Relaxed structures: Im-3m Mo(110) on Pm-3m TiRu(110)

2 cells of Mo(110) on 1 of TiRu(110), with [001] along [001]; the film is strained by −2.7% and −2.7% in the plane and +1.9% along its normal. The learned potential PET-MAD placed the film on the substrate, for up to three pairs of terminations. DFT then relaxed up to 6 Å on each side of the interface, with the rest of the substrate held and the rest of the film rigid, and the same atoms of each slab alone.

The interface (12 Mo, 6 Ru and 6 Ti atoms), relaxed in r2SCAN+rVV10:
24
Lattice="3.0636 0 0 0 4.3326 0 0 0 38.4" pbc="T T F"
Ti 0.006 2.167 7.049
Ru 1.541 4.33 7.216
Ru 1.534 2.165 9.244
Ti 0.004 4.332 9.177
Ti 3.062 2.166 11.389
Ru 1.533 4.332 11.414
Ti 3.063 0 13.547
Ru 1.531 2.166 13.558
Ru 1.531 0.001 15.712
Ti 3.063 2.167 15.708
Ti 3.062 0.001 17.867
Ru 1.531 2.167 17.887
Mo 1.53 0.002 20.137
Mo 3.063 2.168 20.112
Mo 3.061 0.002 22.356
Mo 1.531 2.168 22.418
Mo 3.062 2.168 24.644
Mo 1.529 0.002 24.679
Mo 3.062 0.002 26.924
Mo 1.53 2.168 26.924
Mo 1.533 0.002 29.188
Mo 0.001 2.168 29.188
Mo 0.001 0 31.388
Mo 1.533 2.166 31.388

The slab of Pm-3m TiRu(110) alone (6 Ru and 6 Ti atoms), relaxed in r2SCAN+rVV10:
12
Lattice="3.0636 0 0 0 4.3326 0 0 0 24" pbc="T T F"
Ti 0.006 2.167 6.582
Ru 1.541 4.33 6.748
Ti 0.004 4.332 8.71
Ru 1.534 2.165 8.777
Ti 3.062 2.166 10.922
Ru 1.533 4.332 10.947
Ti 0 0 13.091
Ru 1.532 2.166 13.077
Ru 1.532 0 15.231
Ti 0 2.166 15.277
Ru 1.531 2.166 17.263
Ti 3.063 4.332 17.416

The strained slab of Im-3m Mo(110) alone (12 Mo atoms), relaxed in r2SCAN+rVV10:
12
Lattice="3.0636 0 0 0 4.3326 0 0 0 25.6" pbc="T T F"
Mo 0.001 2.164 7.208
Mo 1.532 4.331 7.208
Mo 0 0 9.408
Mo 1.532 2.166 9.408
Mo 1.53 0 11.672
Mo 3.062 2.167 11.672
Mo 3.061 0.001 13.927
Mo 1.529 2.167 13.927
Mo 1.531 0.001 16.191
Mo 3.063 2.167 16.191
Mo 1.532 2.165 18.392
Mo 0 4.331 18.392
